Relaxed crystal structures

PdGeF8 (C2), relaxed in r2SCAN:
{"group": "C2", "cell": {"a": 9.209, "b": 5.666, "c": 6.296, "beta": 134.51}, "sites": [["Pd", "2a", 0, 0, 0], ["Ge", "2b", 0, 0.278, 0.5], ["F", "4c", 0.0114, 0.0068, 0.7009], ["F", "4c", 0.2194, 0.7459, 0.2343], ["F", "4c", 0.2069, 0.2185, 0.2227], ["F", "4c", 0.0177, 0.4646, 0.7293]]}

Pd(BF4)F3 (P2/c), relaxed in r2SCAN:
{"group": "P2/c", "cell": {"a": 5.57, "b": 6.85, "c": 7.532, "beta": 120.48}, "sites": [["Pd", "2a", 0, 0, 0], ["B", "2f", 0.5, 0.2969, 0.25], ["F", "2e", 0, 0.0882, 0.25], ["F", "4g", 0.3407, 0.154, 0.0731], ["F", "4g", 0.7778, 0.2138, 0.8544], ["F", "4g", 0.3262, 0.3905, 0.2908]]}

PdTiF8 (C2), relaxed in r2SCAN:
{"group": "C2", "cell": {"a": 9.399, "b": 5.781, "c": 6.422, "beta": 134}, "sites": [["Pd", "2a", 0, 0, 0], ["Ti", "2b", 0, 0.2872, 0.5], ["F", "4c", 0.0061, 0.0067, 0.7049], ["F", "4c", 0.2151, 0.7597, 0.2233], ["F", "4c", 0.1991, 0.2191, 0.2078], ["F", "4c", 0.0103, 0.477, 0.7186]]}
